Relaxed structures: P63/mmc Mg(0001) on P6422 TaSi2(0001)

7 cells of Mg(0001) on 3 of TaSi2(0001), with [5-4-10] along [1-100]; the film is strained by −0.7% and −0.7% in the plane and +0.4% along its normal. The learned potential PET-MAD placed the film on the substrate, for up to three pairs of terminations. DFT then relaxed up to 6 Å on each side of the interface, with the rest of the substrate held and the rest of the film rigid, and the same atoms of each slab alone.

The interface (Mg35Si36Ta18), relaxed in r2SCAN+rVV10:
89
Lattice="0 8.2571 0 -7.1508 -4.1285 0 0 0 38.4" pbc="T T F"
Si -3.612 -0.725 7.328
Si -5.927 0.728 7.327
Si -1.16 0.728 7.327
Si -5.995 3.403 7.328
Si -1.228 3.403 7.328
Si -3.544 4.857 7.327
Ta -5.958 -2.064 7.435
Ta -3.574 2.064 7.435
Ta -1.191 6.193 7.435
Si -4.764 -1.311 9.531
Ta -2.385 0 9.528
Si -4.768 1.307 9.531
Si -0.001 1.307 9.531
Si -7.148 2.818 9.531
Si -2.38 2.818 9.531
Ta -4.768 4.128 9.528
Ta -0.001 4.128 9.528
Si -2.385 5.436 9.531
Si -6.011 -3.463 11.698
Ta -3.576 -2.064 11.695
Si -5.908 -0.662 11.697
Si -3.627 0.665 11.698
Ta -5.959 2.064 11.695
Ta -1.192 2.064 11.695
Si -3.525 3.466 11.697
Si -1.244 4.794 11.698
Si -1.141 7.595 11.697
Ta -5.958 -2.065 13.88
Si -3.652 -0.669 13.88
Si -5.907 0.657 13.899
Si -1.114 0.667 13.879
Ta -3.575 2.061 13.881
Si -6.008 3.471 13.897
Si -1.248 3.466 13.904
Si -3.519 4.79 13.902
Ta -1.192 6.195 13.877
Ta -2.385 0.004 16.003
Si -4.759 -1.312 16.091
Ta -7.143 -0.021 16.099
Si -4.786 1.295 16.079
Si -0.002 1.315 16.087
Si -7.126 2.825 16.065
Si -2.395 2.829 16.08
Ta -4.77 4.142 16.094
Si -2.367 5.42 16.076
Si -1.153 -0.657 18.164
Si -3.63 0.614 18.22
Ta -5.954 2.079 18.218
Ta -1.249 2.063 18.176
Ta -3.513 6.17 18.174
Si -6.014 -3.377 18.424
Si -3.605 3.349 18.375
Si -1.129 4.928 18.361
Si -5.902 -0.739 18.476
Mg -3.259 1.392 20.644
Mg -2.344 4.196 20.598
Mg -1.361 7.034 20.644
Mg -6.458 0.668 20.728
Mg -5.322 3.623 20.703
Mg -4.42 -1.618 20.817
Mg -0.176 1.822 20.798
Mg -5.703 -2.864 23.345
Mg -4.672 0.115 23.311
Mg -1.628 0.651 23.307
Mg -6.752 2.467 23.324
Mg -3.642 3.04 23.31
Mg -0.605 3.63 23.322
Mg -2.624 5.96 23.326
Mg -4.372 -1.667 25.908
Mg -6.415 0.692 25.908
Mg -3.351 1.282 25.908
Mg -0.286 1.872 25.908
Mg -5.394 3.641 25.908
Mg -2.329 4.231 25.908
Mg -1.308 7.18 25.908
Mg -5.735 -2.849 28.513
Mg -4.713 0.1 28.513
Mg -1.649 0.69 28.513
Mg -6.756 2.46 28.513
Mg -3.692 3.049 28.513
Mg -0.627 3.639 28.513
Mg -2.67 5.998 28.513
Mg -4.374 -1.668 31.138
Mg -6.417 0.691 31.138
Mg -3.352 1.281 31.138
Mg -0.287 1.871 31.138
Mg -5.395 3.64 31.138
Mg -2.33 4.23 31.138
Mg -1.309 7.179 31.138

The strained slab of P63/mmc Mg(0001) alone (Mg35), relaxed in r2SCAN+rVV10:
35
Lattice="0 8.2571 0 -7.1508 -4.1285 0 0 0 24" pbc="T T F"
Mg -4.346 -1.71 6.732
Mg -6.389 0.649 6.73
Mg -3.325 1.238 6.73
Mg -0.26 1.828 6.731
Mg -5.368 3.598 6.73
Mg -2.303 4.187 6.73
Mg -1.282 7.136 6.73
Mg -5.692 -2.866 9.404
Mg -4.67 0.083 9.403
Mg -1.606 0.672 9.403
Mg -6.713 2.442 9.403
Mg -3.649 3.032 9.403
Mg -0.584 3.621 9.403
Mg -2.627 5.98 9.403
Mg -4.342 -1.694 11.998
Mg -6.385 0.665 11.998
Mg -3.32 1.255 11.998
Mg -0.256 1.845 11.998
Mg -5.363 3.614 11.998
Mg -2.299 4.204 11.998
Mg -1.277 7.153 11.998
Mg -5.704 -2.876 14.603
Mg -4.682 0.073 14.603
Mg -1.618 0.663 14.603
Mg -6.726 2.433 14.603
Mg -3.661 3.022 14.603
Mg -0.596 3.612 14.603
Mg -2.639 5.971 14.603
Mg -4.343 -1.695 17.228
Mg -6.386 0.664 17.228
Mg -3.321 1.254 17.228
Mg -0.257 1.844 17.228
Mg -5.364 3.613 17.228
Mg -2.3 4.203 17.228
Mg -1.278 7.152 17.228
